Relaxed point defects in AgNa3Y4Se2S6 (R-3m)

Each is one defect in a periodic cell, named by the atoms that it adds and removes. Nearby atoms may have rearranged, and its site needn't be the most stable one. Unless it was free, the lattice is the bulk crystal's, which may come from another functional.

Na in place of one S atom (Ag4Na13S23Se8Y16, charge +3), loosely relaxed in r2SCAN:
64
Lattice="-8.028 -4.635 6.614 0 9.27 6.614 -8.028 4.635 -6.614" pbc="T T T"
S -10.066 3.505 -4.817
S -8.031 7.044 -4.761
Y -4.042 2.328 -3.311
Se -7.992 4.706 -1.747
Na -10.006 3.419 -0.085
Na -4.084 0.029 0.036
Na -6.121 3.411 -0.02
Na -2.069 3.485 -0.049
Na -4.33 6.529 -0.027
Na -8.275 6.941 -0.001
Na -6.059 10.553 0.041
Se -12.129 2.358 1.642
Se -8.05 9.279 1.618
Se -4.058 2.365 1.671
S -10.001 5.85 1.698
S -2.177 5.919 1.731
S -6.072 12.642 1.703
S -6.092 -1.153 1.788
S -10.088 -1.142 1.846
S -8.072 2.34 1.797
S -14.112 5.764 1.837
S -6.099 5.801 1.809
S -12.113 9.251 1.815
S -4.071 9.277 1.817
Y -14.12 0.923 2.996
Y -11.897 4.786 2.999
Y -0.285 4.777 3.087
Y -10.079 1.148 3.219
Y -8.067 -2.282 3.329
Y -6.074 1.164 3.27
Y -2.044 1.204 3.296
Y -8.034 4.633 3.268
Y -4.113 4.642 3.346
Y -6.086 8.117 3.307
Y -10.081 8.175 3.259
Y -8.103 11.571 3.301
Y -2.068 8.176 3.501
S -12.164 0.04 4.683
S -10.166 3.507 4.673
S -2.011 3.551 4.73
S -4.045 0.026 4.794
S -6.057 3.48 4.815
S -8.061 6.978 4.755
S -10.081 10.429 4.763
S -6.064 10.443 4.774
Se -8.095 0.038 4.915
Se -12.091 6.861 4.866
Se -4.097 6.969 4.969
Ag -7.534 9.004 6.43
Na -6.117 -1.238 6.54
Ag -4.522 1.995 6.473
Ag -0.511 8.946 6.453
Na -12.045 9.273 6.531
Na -7.8 2.27 6.56
Na -2.123 5.723 6.624
Na -6.062 5.766 6.634
Na -9.91 6.33 6.552
Ag -10.274 3.634 7.061
Se -8.118 4.637 8.296
Y -6.052 3.508 9.938
Y -4.073 6.944 9.909
S -8.068 2.26 11.416
S -6.085 5.785 11.395
S -10.069 5.838 11.489

Na in place of one S atom (Ag4Na13S23Se8Y16, charge +2, atomic moments summing to 0.3 μB), relaxed in r2SCAN:
64
Lattice="-8.028 -4.635 6.614 0 9.27 6.614 -8.028 4.635 -6.614" pbc="T T T"
S -6.083 3.443 -4.9
S -10.069 3.496 -4.846
S -8.074 6.998 -4.83
Y -4.062 2.33 -3.325
Se -8.028 4.694 -1.752
Na -4.61 6.768 -0.243
Na -10.024 3.448 -0.063
Na -4.086 0.03 -0.001
Na -6.101 3.437 -0.039
Na -2.061 3.527 -0.024
Na -8.278 6.929 0.004
Na -6.061 10.533 0.035
Se -12.095 2.336 1.618
Se -8.052 9.263 1.631
Se -4.067 2.359 1.652
S -10.077 5.806 1.742
S -10.084 -1.151 1.802
S -6.105 -1.15 1.761
S -8.08 2.331 1.782
S -14.09 5.789 1.801
S -6.087 5.801 1.809
S -2.087 5.844 1.8
S -12.107 9.242 1.782
S -4.06 9.252 1.823
Y -14.124 1.052 3.069
Y -12.022 4.704 3.119
Y -10.078 1.141 3.222
Y -6.069 1.162 3.248
Y -0.135 4.682 3.209
Y -8.069 -2.294 3.295
Y -2.065 1.185 3.257
Y -8.058 4.64 3.269
Y -4.075 4.642 3.316
Y -10.087 8.143 3.265
Y -6.084 8.118 3.325
Y -8.097 11.585 3.276
Y -2.041 8.141 3.517
S -12.149 0.04 4.697
S -10.146 3.48 4.681
S -4.063 0.025 4.768
S -6.046 3.473 4.789
S -2.032 3.497 4.756
S -8.069 6.987 4.779
S -10.081 10.429 4.751
S -6.083 10.436 4.777
Se -8.087 0.022 4.893
Se -12.096 6.893 4.879
Se -4.095 6.951 4.971
Na -6.091 -1.208 6.549
Ag -4.266 2.121 6.514
Ag -0.307 9.109 6.537
Ag -7.769 9.151 6.508
Na -12.078 9.265 6.543
Na -7.732 2.242 6.565
Na -2.097 5.735 6.621
Na -6.071 5.769 6.618
Na -9.936 6.189 6.558
Ag -10.287 3.422 7.1
Se -8.117 4.619 8.293
Y -6.057 3.499 9.915
Y -4.075 6.951 9.874
S -8.037 2.282 11.44
S -6.085 5.79 11.378
S -10.07 5.834 11.467

Na in place of one Se atom (Ag4Na13S24Se7Y16, charge +1), loosely relaxed in r2SCAN:
64
Lattice="-8.028 -4.635 6.614 0 9.27 6.614 -8.028 4.635 -6.614" pbc="T T T"
S -9.979 3.486 -4.787
S -6.052 3.487 -4.79
S -8.014 6.908 -4.789
Y -8.019 2.352 -3.257
Y -9.981 5.761 -3.271
Y -6.051 5.756 -3.28
Na -10.383 3.314 -0.091
Na -5.635 3.259 -0.105
Na -7.985 4.625 -0.053
Na -8.091 7.357 -0.103
Ag -4.459 7.203 0.1
Ag -8.027 0.013 0.249
Se -12.109 2.262 1.696
Se -3.916 2.261 1.699
S -8.011 2.361 1.72
S -9.964 5.761 1.741
S -6.046 5.755 1.715
Se -8.01 9.352 1.711
S -10.016 -1.162 1.758
S -6.02 -1.162 1.751
S -14.019 5.787 1.75
S -2.011 5.794 1.783
S -12.017 9.25 1.758
S -4.008 9.252 1.763
Y -5.995 1.142 3.246
Y -10.034 1.148 3.255
Y -12.025 4.627 3.256
Y -3.99 4.621 3.263
Y -10.016 8.114 3.278
Y -6.009 8.111 3.281
Y -8.024 4.642 3.38
S -12.023 -0.005 4.765
S -4.016 -0.003 4.771
S -14.031 3.474 4.787
S -10.046 3.459 4.751
S -5.984 3.45 4.779
S -2.004 3.482 4.758
S -8.016 6.98 4.787
S -10.021 10.41 4.793
S -6.013 10.401 4.79
Se -8.013 0.009 4.866
Se -12.013 6.925 4.881
Se -4.005 6.928 4.883
Na -9.968 -1.16 6.6
Na -6.049 -1.192 6.576
Na -8.1 2.295 6.583
Na -10.03 5.763 6.583
Na -6.014 5.812 6.58
Na -1.98 5.835 6.591
Na -14.059 5.874 6.599
Na -12.06 9.23 6.592
Na -3.936 9.231 6.594
Ag -4.419 2.545 6.701
Se -8.013 4.622 8.254
Y -8.03 -0.004 9.857
Y -10.02 3.47 9.886
Y -6.002 3.467 9.883
Y -8.018 6.945 9.88
Y -12.04 6.952 9.88
Y -3.99 6.956 9.88
S -8.014 2.325 11.382
S -10.008 5.78 11.384
S -6.019 5.776 11.379
Ag -8.021 4.636 12.941

Na in place of one Se atom (Ag4Na13S24Se7Y16, charge +3), loosely relaxed in r2SCAN:
64
Lattice="-8.028 -4.635 6.614 0 9.27 6.614 -8.028 4.635 -6.614" pbc="T T T"
S -9.962 3.524 -4.773
S -6.1 3.523 -4.772
S -8.03 6.865 -4.766
Na -10.396 3.261 -0.142
Na -5.663 3.263 -0.141
Na -8.031 7.375 -0.14
Na -8.033 4.643 0.291
Se -12.035 2.329 1.65
Se -4.025 2.329 1.651
Se -8.029 9.265 1.65
S -10.035 -1.139 1.788
S -6.025 -1.137 1.795
S -8.029 2.399 1.768
S -14.036 5.789 1.792
S -9.974 5.761 1.769
S -6.087 5.76 1.769
S -2.029 5.786 1.795
S -12.033 9.264 1.791
S -4.029 9.264 1.788
Y -13.921 1.236 3.151
Y -2.135 1.235 3.156
Y -8.033 11.446 3.154
Y -10.008 1.152 3.286
Y -6.051 1.156 3.292
Y -12.038 4.668 3.294
Y -4.023 4.665 3.3
Y -10.062 8.095 3.292
Y -5.998 8.097 3.294
Y -8.029 4.638 3.485
S -12.096 0.033 4.755
S -3.964 0.033 4.757
S -14.046 3.41 4.76
S -2.014 3.414 4.76
S -10.084 3.451 4.822
S -5.98 3.454 4.827
S -8.03 7.007 4.82
S -9.98 10.46 4.754
S -6.078 10.462 4.75
Se -8.03 0.02 4.914
Se -12.025 6.945 4.917
Se -4.033 6.946 4.919
Na -10.021 -1.138 6.576
Na -6.047 -1.14 6.586
Na -14.029 5.809 6.586
Na -10.044 5.807 6.635
Na -6.01 5.819 6.649
Na -2.029 5.813 6.588
Na -12.046 9.246 6.59
Na -4.014 9.247 6.59
Na -8.034 2.289 6.656
Ag -11.616 2.567 6.767
Ag -4.441 2.562 6.771
Ag -8.026 8.749 6.781
Se -8.03 4.636 8.295
Y -8.028 -0.023 9.892
Y -10.033 3.484 9.927
Y -6.029 3.482 9.929
Y -8.034 6.944 9.929
Y -12.059 6.963 9.884
Y -3.996 6.962 9.889
S -8.031 2.302 11.416
S -10.05 5.805 11.418
S -6.012 5.806 11.416
Ag -8.029 4.63 12.8

Na in place of one Se atom (Ag4Na13S24Se7Y16, charge +2, atomic moments summing to 0.3 μB), loosely relaxed in r2SCAN:
64
Lattice="-8.028 -4.635 6.614 0 9.27 6.614 -8.028 4.635 -6.614" pbc="T T T"
S -9.983 3.511 -4.77
S -6.08 3.514 -4.769
S -8.03 6.893 -4.767
Na -10.391 3.274 -0.104
Na -5.675 3.276 -0.105
Na -8.032 7.367 -0.103
Na -8.035 4.641 0.075
Se -12.09 2.29 1.684
Se -3.971 2.288 1.682
S -8.032 2.396 1.747
S -9.975 5.762 1.743
S -6.089 5.762 1.742
Se -8.03 9.336 1.677
S -10.028 -1.154 1.791
S -6.03 -1.152 1.788
S -14.039 5.795 1.791
S -2.02 5.793 1.79
S -12.041 9.266 1.787
S -4.02 9.266 1.789
Y -14.005 1.19 3.271
Y -10.028 1.16 3.274
Y -6.034 1.161 3.271
Y -2.055 1.189 3.269
Y -12.04 4.643 3.278
Y -4.021 4.643 3.274
Y -10.039 8.111 3.273
Y -6.021 8.11 3.273
Y -8.03 11.536 3.269
Y -8.03 4.639 3.397
S -12.053 0.016 4.776
S -4.008 0.016 4.775
S -14.041 3.462 4.778
S -10.065 3.461 4.806
S -5.993 3.459 4.804
S -2.02 3.462 4.775
S -8.031 6.987 4.803
S -10.021 10.433 4.773
S -6.038 10.432 4.772
Se -8.029 0.024 4.904
Se -12.02 6.943 4.9
Se -4.037 6.942 4.898
Na -10.009 -1.154 6.599
Na -6.05 -1.152 6.598
Na -8.03 2.322 6.609
Na -14.029 5.819 6.593
Na -10.035 5.805 6.621
Na -6.023 5.8 6.614
Na -2.03 5.819 6.592
Na -12.052 9.246 6.6
Na -4.006 9.241 6.597
Ag -11.626 2.557 6.747
Ag -4.429 2.553 6.744
Ag -8.028 8.769 6.759
Se -8.029 4.64 8.285
Y -8.029 -0.022 9.899
Y -10.023 3.486 9.922
Y -6.036 3.485 9.922
Y -8.029 6.937 9.931
Y -12.065 6.968 9.897
Y -3.996 6.966 9.897
S -8.029 2.313 11.411
S -10.042 5.797 11.416
S -6.016 5.795 11.418
Ag -8.031 4.632 12.845

Na in place of one Y atom (Ag4Na13S24Se8Y15, charge -2), relaxed in r2SCAN:
64
Lattice="-8.028 -4.635 6.614 0 9.27 6.614 -8.028 4.635 -6.614" pbc="T T T"
S -10.026 3.483 -4.802
S -6.021 3.471 -4.796
S -8.04 6.932 -4.801
Y -6.037 5.797 -3.305
Se -8.022 4.609 -1.677
S -9.935 8.063 -1.745
Na -10.034 3.492 0.011
Na -8.034 6.951 -0.002
Na -6.024 10.41 -0.013
Na -2.039 3.5 0.051
Na -5.953 3.57 0.05
Ag -7.459 0.316 0.165
Ag -4.014 6.848 0.535
Se -4.025 2.248 1.674
Se -12.042 2.305 1.669
S -6.127 5.84 1.74
Se -8.034 9.289 1.672
S -10.047 -1.161 1.835
S -6.027 -1.163 1.818
S -8.031 2.31 1.802
S -14.038 5.797 1.821
S -10.053 5.801 1.828
S -12.043 9.253 1.805
S -4.012 9.287 1.783
Y -12.046 -2.298 3.306
Y -10.038 1.159 3.331
Y -5.993 1.222 3.35
Y -2.032 1.227 3.332
Y -12.046 4.632 3.303
Y -8.009 4.649 3.317
Na -4.019 4.631 3.301
Y -0.023 4.616 3.293
Y -5.997 8.042 3.278
Y -2.036 8.045 3.261
Y -10.025 8.107 3.296
Y -12.039 11.562 3.301
Y -8.029 11.587 3.301
S -12.045 0.015 4.801
S -4.016 -0.023 4.824
S -14.035 3.464 4.783
S -10.056 3.47 4.787
S -8.02 6.97 4.791
S -10.036 10.435 4.787
S -6.034 10.421 4.79
Se -8.038 -0.024 4.938
S -6.129 3.43 4.877
Se -12.045 6.96 4.938
Se -4.005 7.016 4.933
Ag -4.016 2.418 6.079
Ag -0.56 8.955 6.446
Na -6.054 -1.173 6.637
Na -8.037 2.318 6.608
Na -2.075 5.701 6.564
Na -10.005 5.81 6.588
Na -5.989 5.77 6.558
Na -12.042 9.271 6.605
Na -4.013 9.264 6.611
S -9.932 1.199 8.345
Se -8.021 4.655 8.286
Y -6.018 3.472 9.89
Y -8.03 6.953 9.918
S -8.025 2.321 11.42
S -10.028 5.793 11.402
S -6.014 5.794 11.386

Ag in place of one S atom (Ag5Na12S23Se8Y16, charge +1), loosely relaxed in r2SCAN:
64
Lattice="-8.028 -4.635 6.614 0 9.27 6.614 -8.028 4.635 -6.614" pbc="T T T"
S -10.013 3.49 -4.819
S -6.035 3.482 -4.829
S -8.009 6.959 -4.785
Se -8.009 4.656 -1.701
Ag -5.801 8.003 -1.379
Na -10.026 3.446 -0.026
Na -6.026 3.475 -0.009
Na -8.238 6.897 0.056
Ag -3.79 6.873 0.228
Se -8.02 9.271 1.639
Se -12.058 2.33 1.678
Se -4.015 2.323 1.67
S -10.029 -1.15 1.802
S -6.037 -1.149 1.789
S -8.033 2.311 1.805
S -14.043 5.779 1.824
S -10.034 5.805 1.784
S -6.012 5.808 1.785
S -2.012 5.788 1.796
S -12.04 9.248 1.799
S -4.023 9.253 1.779
Y -14.047 1.072 3.211
Y -11.961 4.682 3.204
Y -12.033 -2.318 3.311
Y -10.041 1.161 3.293
Y -6.019 1.156 3.293
Y -2.015 1.163 3.292
Y -8.011 4.631 3.312
Y -4.036 4.622 3.306
Y -10.025 8.134 3.31
Y -6.037 8.117 3.297
Y -8.043 11.575 3.309
S -12.06 0.023 4.791
S -4.011 0.018 4.804
S -10.069 3.479 4.794
S -6.011 3.462 4.814
S -2.005 3.483 4.788
S -8.033 6.967 4.798
S -10.024 10.423 4.797
S -6.034 10.425 4.792
Se -8.035 0.002 4.922
Se -12.05 6.928 4.908
Se -4.016 6.956 4.905
Na -10.035 -1.18 6.595
Na -6.029 -1.157 6.6
Na -8.012 2.329 6.591
Ag -4.103 2.308 6.602
Na -10.04 5.8 6.604
Na -6.019 5.804 6.609
Na -2.022 5.797 6.602
Ag -7.995 9.249 6.632
Na -12.013 9.28 6.589
Na -4.026 9.266 6.61
Ag -0.074 9.3 6.554
Na -14.095 6.02 6.684
Se -8.035 4.634 8.281
Y -8.074 0.03 9.882
Y -10.032 3.502 9.921
Y -6.029 3.487 9.905
Y -8.022 6.954 9.903
Y -4.022 6.961 9.905
S -8.032 2.314 11.405
S -10.025 5.788 11.42
S -6.034 5.783 11.414

Ag in place of one S atom (Ag5Na12S23Se8Y16, charge +3), relaxed in r2SCAN:
64
Lattice="-8.028 -4.635 6.614 0 9.27 6.614 -8.028 4.635 -6.614" pbc="T T T"
S -6.082 3.43 -4.892
S -10.07 3.531 -4.803
S -8.032 7.006 -4.785
Y -4.047 2.327 -3.308
Se -8.002 4.727 -1.742
Na -10.045 3.498 -0.09
Na -4.04 0.014 0.019
Na -1.993 3.217 0.009
Na -6.031 3.537 -0.044
Na -8.242 6.936 0.041
Na -6.12 10.606 0.041
Ag -7.712 0.187 0.053
Ag -4.454 7.203 0.729
Se -12.164 2.384 1.625
S -10.093 -1.19 1.743
S -8.03 2.363 1.717
Se -4.068 2.365 1.684
S -10.027 5.862 1.724
Se -8.059 9.279 1.651
S -6.098 -1.121 1.804
S -14.098 5.756 1.84
S -6.118 5.789 1.816
S -2.153 5.866 1.769
S -12.111 9.263 1.812
S -4.065 9.351 1.811
Y -14.114 0.965 3.046
Y -10.047 1.156 2.997
Y -11.905 4.778 3.059
Y -0.243 4.768 3.127
Y -8.081 -2.291 3.268
Y -4.061 -2.297 3.282
Y -6.068 1.177 3.271
Y -2.075 1.185 3.309
Y -8.063 4.659 3.317
Y -10.089 8.179 3.317
Y -8.12 11.587 3.305
Y -4.108 4.622 3.372
Y -6.115 8.158 3.381
Y -2.054 8.183 3.365
S -12.139 0.068 4.667
S -10.144 3.521 4.676
S -4.076 0.06 4.815
S -6.058 3.481 4.824
S -1.994 3.537 4.756
S -8.098 6.975 4.794
S -10.084 10.458 4.797
S -6.087 10.475 4.811
Se -8.168 0.075 4.902
Se -12.111 6.874 4.885
Se -4.069 6.977 4.924
Ag -10.451 1.396 5.962
Ag -8.038 -4.226 6.543
Na -6.106 -1.118 6.541
Na -12.068 9.262 6.535
Ag -4.364 2.14 6.55
Na -7.793 2.411 6.623
Na -10.064 5.811 6.577
Na -2.083 5.808 6.622
Na -6.086 5.851 6.633
Se -8.094 4.642 8.303
Y -6.071 3.505 9.928
S -8.085 2.267 11.364
S -10.061 5.809 11.436
S -6.11 5.813 11.424

Ag in place of one S atom (Ag5Na12S23Se8Y16, charge +2, atomic moments summing to 0.5 μB), relaxed in r2SCAN:
64
Lattice="-8.028 -4.635 6.614 0 9.27 6.614 -8.028 4.635 -6.614" pbc="T T T"
S -10.041 3.5 -4.814
S -8.045 7.014 -4.807
Se -7.976 4.672 -1.754
Na -9.987 3.446 -0.06
Na -4.032 0.027 0.039
Na -6.044 3.484 -0.012
Na -2.088 3.568 -0.035
Na -8.037 6.932 -0.005
Na -10.048 10.42 0.012
Ag -0.527 0.32 0.177
Ag -4.02 6.981 1.009
Se -12.096 2.363 1.622
Se -7.99 9.267 1.636
Se -4.019 2.362 1.7
S -9.924 5.869 1.698
S -6.021 12.631 1.716
S -10.059 -1.153 1.815
S -6.044 -1.13 1.793
S -8.033 2.357 1.822
S -14.096 5.797 1.806
S -6.047 5.779 1.841
S -2.005 5.8 1.837
S -12.057 9.27 1.816
S -4.012 9.33 1.848
Y -14.117 0.957 3.002
Y -11.886 4.819 2.996
Y -10.048 1.173 3.22
Y -0.11 4.722 3.249
Y -12.035 -2.279 3.314
Y -8.039 -2.284 3.295
Y -6.051 1.174 3.289
Y -2.029 1.175 3.329
Y -8.044 4.646 3.308
Y -10.033 8.17 3.276
Y -8.065 11.568 3.291
Y -4.032 4.614 3.403
Y -6.055 8.135 3.358
Y -1.979 8.154 3.4
S -12.135 0.104 4.746
S -10.154 3.523 4.733
S -4.027 0.02 4.81
S -6.052 3.482 4.842
S -1.953 3.499 4.794
S -8.052 6.965 4.813
S -10.039 10.443 4.762
S -6.035 10.462 4.809
Se -8.072 0.044 4.915
Se -12.039 6.905 4.857
Ag -12.668 2.701 5.012
Se -4.023 6.977 4.955
Ag -7.516 8.978 6.439
Na -6.089 -1.194 6.546
Ag -4.578 1.997 6.464
Na -11.992 9.254 6.546
Na -8.125 2.368 6.576
Na -10.057 5.844 6.623
Na -14.038 5.872 6.596
Na -5.998 5.761 6.652
Se -8.067 4.642 8.307
Y -6.031 3.524 9.938
Y -4.038 6.938 9.919
S -8.016 2.286 11.422
S -6.05 5.816 11.407
S -10.038 5.836 11.459

Ag in place of one Se atom (Ag5Na12S24Se7Y16, charge +1), relaxed in r2SCAN:
64
Lattice="-8.028 -4.635 6.614 0 9.27 6.614 -8.028 4.635 -6.614" pbc="T T T"
S -9.978 3.481 -4.767
S -6.052 3.486 -4.783
S -8.016 6.903 -4.776
Y -12.018 2.323 -3.294
Y -4.02 2.316 -3.303
Ag -7.993 4.644 -1.456
Na -10.154 3.447 0.03
Na -5.879 3.393 0.018
Na -8.121 7.093 0.041
Na -10.026 10.429 0.003
Ag -4.433 7.199 0.13
Ag -8.03 -0.002 0.281
Se -12.037 2.309 1.669
Se -3.996 2.305 1.677
Se -8.017 9.277 1.684
S -10.016 -1.166 1.808
S -6.015 -1.156 1.801
S -8.005 2.308 1.778
S -14.02 5.785 1.806
S -10.021 5.792 1.798
S -6.011 5.783 1.771
S -2.002 5.79 1.827
S -12.013 9.256 1.816
S -3.999 9.25 1.809
Y -13.978 1.177 3.237
Y -6.009 1.145 3.309
Y -10.021 1.153 3.303
Y -2.051 1.182 3.257
Y -12.015 4.633 3.312
Y -8.03 4.636 3.302
Y -3.989 4.635 3.31
Y -0.002 4.625 3.297
Y -14.035 8.106 3.314
Y -10.016 8.096 3.332
Y -6.005 8.102 3.321
Y -8.012 11.512 3.273
S -12.06 0.007 4.786
S -3.972 0.012 4.803
S -14.037 3.429 4.809
S -1.996 3.437 4.788
S -10.028 3.463 4.778
S -5.993 3.464 4.803
S -8.007 6.956 4.805
S -9.993 10.434 4.814
S -6.035 10.426 4.818
Se -8.019 -0.005 4.926
Se -12.023 6.938 4.94
Se -4.003 6.938 4.934
Na -10.019 -1.154 6.609
Na -6.007 -1.148 6.594
Na -8.097 2.308 6.616
Na -10.012 5.75 6.599
Na -14.042 5.812 6.623
Na -6.034 5.835 6.626
Na -3.979 9.243 6.626
Na -11.994 9.255 6.613
Ag -4.451 2.569 6.737
Se -8.014 4.625 8.302
Y -10.012 3.463 9.93
Y -8.013 6.938 9.923
S -8.007 2.319 11.435
S -10.015 5.783 11.426
S -6.012 5.78 11.429
Ag -8.017 4.639 12.969

Ag in place of one Se atom (Ag5Na12S24Se7Y16, charge -1, atomic moments summing to 1 μB), loosely relaxed in r2SCAN:
64
Lattice="-8.028 -4.635 6.614 0 9.27 6.614 -8.028 4.635 -6.614" pbc="T T T"
S -8.03 7.008 -4.865
S -10.043 3.474 -4.803
S -6.017 3.472 -4.805
Y -12.018 2.324 -3.298
Y -8.032 2.328 -3.318
Y -4.038 2.328 -3.298
Y -9.948 5.806 -3.288
Y -6.11 5.805 -3.293
Y -8.031 9.262 -3.304
Ag -8.03 4.609 -1.481
Na -10.097 3.373 0.047
Na -5.961 3.378 0.046
Na -2.015 3.492 0.006
Ag -12.024 6.993 0.029
Na -8.033 7.062 -0.011
Ag -7.956 0.029 0.073
Ag -4.137 7.041 0.063
Se -12.075 2.294 1.687
Se -3.984 2.292 1.686
Se -8.028 9.28 1.679
S -10.027 -1.149 1.819
S -6.035 -1.15 1.812
S -8.03 2.274 1.834
S -14.037 5.819 1.804
S -10.05 5.793 1.798
S -6.011 5.792 1.8
S -2.023 5.82 1.807
S -12.046 9.254 1.799
S -4.016 9.257 1.8
Y -8.031 -2.309 3.314
Y -10.069 1.154 3.329
Y -5.99 1.155 3.327
Y -12.056 4.613 3.295
Y -8.033 4.626 3.285
Y -3.998 4.609 3.295
Y -14.04 8.113 3.312
Y -10.03 8.112 3.298
Y -6.03 8.112 3.3
Y -2.019 8.113 3.312
S -12.086 0.003 4.822
S -3.976 0.003 4.824
S -14.031 3.516 4.82
S -10.046 3.475 4.804
S -6.012 3.472 4.806
S -2.024 3.517 4.821
S -8.029 6.948 4.796
S -10.037 10.394 4.809
S -6.026 10.395 4.815
Se -8.028 0 4.94
Se -12.038 6.948 4.924
Se -4.021 6.947 4.924
Ag -8.027 -4.609 6.607
Na -6.016 -1.145 6.619
Na -8.038 2.317 6.614
Na -14.051 5.809 6.614
Na -10.037 5.799 6.613
Na -6.021 5.791 6.611
Na -2.011 5.805 6.613
Na -12.046 9.259 6.618
Na -4.003 9.259 6.618
Se -8.03 4.637 8.298
S -8.03 2.351 11.417
S -10.019 5.788 11.422
S -6.039 5.789 11.42

Ag in place of one Y atom (Ag5Na12S24Se8Y15, charge -2), loosely relaxed in r2SCAN:
64
Lattice="-8.028 -4.635 6.614 0 9.27 6.614 -8.028 4.635 -6.614" pbc="T T T"
S -10.009 3.492 -4.812
S -6.021 3.462 -4.782
S -8.03 6.924 -4.807
Y -6.034 5.793 -3.298
Se -8.019 4.602 -1.685
S -9.805 8.034 -1.677
Na -4.022 -0.004 0.012
Na -10.063 3.528 0.002
Na -2.032 3.475 0.034
Na -7.971 6.914 0.042
Na -6.021 10.391 -0.013
Ag -7.652 0.216 0.1
Na -5.978 3.545 0.063
Ag -4.031 6.752 0.393
Se -12.045 2.302 1.67
Se -4.019 2.331 1.724
Se -8.02 9.277 1.693
S -10.049 -1.163 1.832
S -6.057 -1.152 1.803
S -8.046 2.284 1.789
S -6.098 5.816 1.754
S -12.048 9.25 1.781
S -4.029 9.255 1.808
S -14.055 5.776 1.854
S -10.041 5.78 1.852
Y -10.04 1.156 3.328
Y -6.001 1.228 3.344
Y -2.038 1.231 3.343
Y -12.048 4.632 3.304
Y -8.011 4.644 3.307
Y -0.021 4.622 3.293
Ag -3.804 4.681 3.253
Y -5.995 8.005 3.286
Y -2.058 8.013 3.286
Y -10.03 8.093 3.285
Y -8.031 11.575 3.314
Y -4.014 11.577 3.319
S -12.052 -0.001 4.808
S -4.017 -0.009 4.788
S -14.024 3.458 4.783
S -10.066 3.465 4.78
S -8.048 6.973 4.81
S -10.049 10.42 4.776
S -6.038 10.402 4.815
Se -8.042 -0.033 4.927
S -6.259 3.396 4.92
Se -4.017 6.927 4.939
Se -12.047 6.955 4.94
Ag -4.025 2.979 5.861
Ag -0.376 9.055 6.511
Na -6.026 -1.157 6.612
Na -8.055 2.295 6.634
Na -10.034 5.784 6.615
Na -6.042 5.768 6.566
Na -2.023 5.752 6.59
Na -12.044 9.261 6.614
S -9.928 1.197 8.328
Se -8.042 4.637 8.315
Y -6.023 3.458 9.892
Y -8.041 6.941 9.923
Y -4.022 6.948 9.9
S -8.029 2.335 11.432
S -10.025 5.763 11.424
S -6.024 5.778 11.387

Ag in place of one Y atom (Ag5Na12S24Se8Y15, charge -1, atomic moments summing to 0.7 μB), loosely relaxed in r2SCAN:
64
Lattice="-8.028 -4.635 6.614 0 9.27 6.614 -8.028 4.635 -6.614" pbc="T T T"
S -6.03 3.449 -4.791
S -10.009 3.512 -4.819
S -8.035 6.914 -4.777
Y -6.023 5.773 -3.301
Y -8.026 9.252 -3.302
Y -10.034 5.837 -3.214
Se -7.999 4.582 -1.665
S -9.744 8.004 -1.62
Na -4.016 0.011 0.025
Na -2.007 3.43 0.047
Na -10.043 3.486 0.008
Na -5.956 3.512 0.041
Na -9.981 10.409 0.003
Na -6.018 10.404 -0.009
Ag -7.75 0.19 0.081
Na -7.939 6.886 0.072
Ag -4.016 6.944 0.096
Se -12.045 2.292 1.667
Se -8.007 9.262 1.703
S -10.036 -1.175 1.824
S -6.051 -1.117 1.808
S -8.026 2.278 1.809
Se -4.01 2.442 1.819
S -6.039 5.791 1.767
S -2 5.789 1.772
S -4.021 9.225 1.813
S -12.041 9.262 1.768
S -14.077 5.758 1.858
S -10.022 5.768 1.864
Ag -4.016 4.769 3.143
Y -10.046 1.141 3.316
Y -12.048 4.626 3.29
Y -8.039 4.629 3.314
Y -6.009 8.027 3.284
Y -2.031 8.033 3.288
Y -10.037 8.088 3.283
Y -8.027 11.566 3.322
Y -4.014 11.566 3.301
Y -6.021 1.206 3.388
S -12.042 -0.021 4.804
S -4.016 -0.022 4.786
S -14.004 3.433 4.806
S -10.086 3.44 4.806
S -8.034 6.963 4.801
S -10.034 10.41 4.787
S -6.02 10.369 4.833
Se -8.06 -0.051 4.938
Se -4.019 6.806 4.893
Se -12.048 6.947 4.928
S -6.314 3.38 4.989
Ag -4.016 3.342 5.622
Ag -0.262 9.079 6.545
Na -6.019 -1.151 6.614
Na -10.02 5.796 6.601
Na -6.084 5.802 6.625
Na -12.046 9.253 6.602
Na -8.121 2.243 6.675
Se -8.058 4.62 8.313
Y -6.021 3.452 9.883
Y -8.04 6.928 9.925
Y -4.015 6.949 9.913
S -8.025 2.337 11.433
S -10.041 5.735 11.44
S -6.028 5.769 11.381
